Relaxed crystal structures

SrBe2F6 (Fmm2), relaxed in r2SCAN:
{"group": "Fmm2", "cell": {"a": 6.217, "b": 12.679, "c": 5.302}, "sites": [["Sr", "4a", 0, 0, 0.502], ["Be", "8c", 0, 0.183, 0.8653], ["F", "8c", 0, 0.2499, 0.11], ["F", "16e", 0.1949, 0.1081, 0.8441]]}

Sr(BF4)F (P21), relaxed in r2SCAN:
{"group": "P2_1", "cell": {"a": 8.634, "b": 4.612, "c": 6.994, "beta": 129.72}, "sites": [["Sr", "2a", 0.182, 0.25, 0.0107], ["B", "2a", 0.7147, -0.0095, 0.413], ["F", "2a", 0.8755, 0.2497, -0.0357], ["F", "2a", 0.5545, 0.1833, 0.315], ["F", "2a", 0.6879, -0.1493, 0.2151], ["F", "2a", 0.8969, 0.1433, 0.5539], ["F", "2a", 0.7157, -0.2155, 0.56]]}
